Relaxed structures: PtS2 on Mo0.75W0.25Te2

In the stack, the two sheets are strained by up to about 3% to share a cell.

The stack (Mo9Pt13S26Te24W3), relaxed in r2SCAN+rVV10:
75
Lattice="12.4953 0 0 -6.2476 10.8212 0 0 0 23.6999" pbc="T T F"
Te 2.082 0 7.024
Te 8.33 0 7.024
Te -1.042 1.803 7.024
Te 5.206 1.803 7.021
Te 2.083 3.608 7.024
Te 8.331 3.607 7.024
Te -1.041 5.411 7.021
Te 5.206 5.411 7.024
Te -4.165 7.214 7.024
Te 2.083 7.214 7.024
Te -1.042 9.018 7.024
Te 5.206 9.018 7.022
Mo 6.247 0.005 8.796
Mo 3.129 1.804 8.798
W 9.372 1.804 8.798
Mo -0.003 3.61 8.798
Mo 6.246 3.604 8.796
Mo -3.121 5.411 8.797
W 3.124 5.409 8.799
Mo -0.003 7.21 8.796
Mo 6.245 7.218 8.797
W -3.125 9.019 8.797
Mo 3.129 9.017 8.797
Mo 6.245 10.818 8.799
Te 2.085 0.004 10.572
Te 5.211 1.807 10.574
Te 11.453 1.803 10.575
Te 2.082 3.607 10.574
Te 8.329 3.608 10.574
Te -1.047 5.411 10.571
Te 5.206 5.409 10.576
Te -4.168 7.217 10.571
Te 2.082 7.209 10.567
Te -1.041 9.02 10.562
Te 5.208 9.015 10.576
Te 2.087 10.819 10.569
S 7.514 0.451 14.177
S 4.151 1.278 14.175
S 0.792 2.112 14.17
S 9.922 2.946 14.172
S 6.556 3.777 14.171
S 3.196 4.611 14.172
S -0.165 5.441 14.177
S -3.533 6.27 14.175
S 5.597 7.106 14.171
S 2.234 7.943 14.18
S -1.132 8.769 14.184
S -4.498 9.599 14.174
S 4.634 10.44 14.172
Pt 0.309 0.171 15.452
Pt 9.442 1.002 15.453
Pt 6.076 1.835 15.452
Pt 2.713 2.668 15.453
Pt -0.651 3.499 15.453
Pt 8.48 4.332 15.452
Pt 5.116 5.164 15.453
Pt 1.752 5.996 15.455
Pt -1.612 6.828 15.456
Pt 7.518 7.662 15.453
Pt 4.156 8.495 15.453
Pt 0.792 9.327 15.457
Pt -2.575 10.159 15.456
S 2.231 0.727 16.734
S 11.364 1.557 16.733
S 7.998 2.389 16.733
S 4.635 3.223 16.734
S 1.271 4.054 16.734
S -2.094 4.885 16.734
S 7.038 5.718 16.736
S 3.675 6.553 16.734
S 0.312 7.384 16.734
S -3.054 8.215 16.734
S 6.079 9.049 16.733
S 2.713 9.882 16.734
S -0.652 10.714 16.734
